Relaxed surfaces of SmPtSb (F-43m)

Miller indices refer to the conventional cell with roughly a = 6.7 Å. A slab's termination, or an adsorbate's site, needn't be the most stable one. Unless it was free, the lattice is the bulk crystal's, which may come from another functional.

A (100) slab (10 Pt, 10 Sb and 10 Sm atoms), relaxed in r2SCAN:
30
Lattice="6.6653 0 0 0 6.6653 0 0 0 32.1234" pbc="T T F"
Pt 1.666 4.999 8.349
Sb 3.37 0.038 9.383
Sm 6.557 0.108 9.411
Sm 3.441 3.225 9.411
Sb 6.628 3.295 9.383
Pt 1.666 1.666 11.093
Pt 4.999 4.999 11.093
Sb 6.657 0.008 12.724
Sm 0.01 3.342 12.731
Sb 3.341 3.325 12.724
Sm 3.323 6.656 12.731
Pt 4.999 1.666 14.384
Pt 1.666 4.999 14.405
Sb 3.334 0 16.062
Sm 6.663 0 16.062
Sm 3.335 3.333 16.062
Sb 6.664 3.333 16.062
Pt 1.666 1.666 17.719
Pt 4.999 4.999 17.739
Sm 3.323 0.01 19.392
Sm 0.01 3.323 19.392
Sb 3.341 3.34 19.399
Sb 6.657 6.658 19.399
Pt 4.999 1.666 21.03
Pt 1.666 4.999 21.03
Sm 3.441 3.44 22.713
Sb 6.628 3.371 22.741
Sb 3.37 6.628 22.741
Sm 6.557 6.558 22.713
Pt 1.666 1.666 23.775

A (100) slab (5 Pt, 5 Sb and 5 Sm atoms), relaxed in r2SCAN with the first 6 atoms held:
15
Lattice="4.7131 0 0 0 4.7131 0 0 0 30.457" pbc="T T F"
Sm 0 0 12.729
Sb 2.357 2.357 12.729
Pt 0 2.357 14.395
Sb 0 0 16.062
Sm 2.357 2.357 16.062
Pt 2.357 0 17.728
Pt 0 2.357 8.124
Sb 0 0 9.302
Sm 2.357 2.357 9.451
Pt 2.357 0 11.111
Sm 0 0 19.391
Sb 2.357 2.357 19.392
Pt 0 2.357 21.019
Sb 0 0 22.735
Sm 2.357 2.357 22.698

A (110) slab (7 Pt, 7 Sb and 7 Sm atoms), relaxed in r2SCAN:
21
Lattice="4.7131 0 0 0 6.6653 0 0 0 29.5993" pbc="T T F"
Sb 0 3.312 7.627
Sm 0 6.629 7.719
Pt 2.357 1.627 7.969
Sm 2.357 3.338 10.072
Pt 0 5.077 10.075
Sb 2.357 6.625 10.074
Sm 0 0.021 12.443
Sb 0 3.348 12.44
Pt 2.357 1.67 12.452
Sb 2.357 0.001 14.8
Sm 2.357 3.338 14.8
Pt 0 5.021 14.8
Pt 2.357 1.67 17.147
Sm 0 0.021 17.156
Sb 0 3.348 17.159
Sm 2.357 3.338 19.528
Pt 0 5.077 19.524
Sb 2.357 6.625 19.526
Pt 2.357 1.627 21.63
Sm 0 6.629 21.88
Sb 0 3.312 21.973

A (210) slab (10 Pt, 10 Sb and 10 Sm atoms), relaxed in r2SCAN with the first 12 atoms held:
30
Lattice="6.6653 0 0 -3.3327 7.4521 0 0 0 29.619" pbc="T T F"
Sm 0 1.49 12.201
Sb 3.333 1.49 12.201
Pt 1.666 6.707 12.946
Sb 0 4.471 13.692
Sm 3.333 4.471 13.692
Pt 1.666 2.236 14.437
Sb 0 0 15.182
Sm 3.333 0 15.182
Pt -1.666 5.216 15.927
Sm 0 2.981 16.673
Sb 3.333 2.981 16.673
Pt 4.999 0.745 17.418
Sb -0.077 7.368 7.718
Sm 6.561 0.14 7.86
Pt 1.722 5.272 8.711
Sm 3.432 2.863 9.129
Sb 0.078 2.998 9.178
Pt 1.639 0.738 10.015
Sm 0.006 5.945 10.715
Sb 3.388 5.928 10.705
Pt 4.944 3.701 11.429
Sb 0.051 5.988 18.154
Sm 3.344 5.959 18.17
Pt 1.625 3.739 18.875
Sm 3.343 1.555 19.634
Sb 0.07 1.46 19.762
Pt -1.639 6.655 20.17
Sm 0.155 4.588 21.133
Sb 3.34 4.695 21.336
Pt 5.032 2.645 21.451

A (310) slab (10 Pt, 10 Sb and 10 Sm atoms), relaxed in r2SCAN:
30
Lattice="6.6653 0 0 0 10.5388 0 0 0 24.945" pbc="T T F"
Sb 3.228 10.423 7.714
Sm 6.569 0.107 7.813
Pt 1.765 4.978 8.213
Sm 3.475 2.924 8.74
Sb 0.009 3.075 8.753
Pt 5.005 8.569 9.003
Sb 3.435 6.34 9.719
Sm 0.015 6.302 9.83
Pt 1.59 1.033 9.914
Pt 4.994 4.194 10.873
Sb 0.017 9.489 10.906
Sm 3.305 9.48 10.906
Pt 1.62 7.369 11.937
Sb 3.319 2.106 11.955
Sm 6.644 2.115 12.009
Sm 3.311 5.263 12.936
Pt 4.952 0.008 13.008
Sb 6.652 5.271 12.99
Sb 3.35 8.427 14.039
Sm 6.638 8.436 14.039
Pt 1.661 3.183 14.072
Pt 4.923 6.344 15.031
Sm 3.348 1.075 15.115
Sb 0.102 1.037 15.226
Pt 1.672 9.347 15.941
Sb 3.342 4.302 16.192
Sm 0.143 4.453 16.205
Pt 5.098 2.4 16.732
Sm 3.236 7.27 17.132
Sb 6.56 7.493 17.231
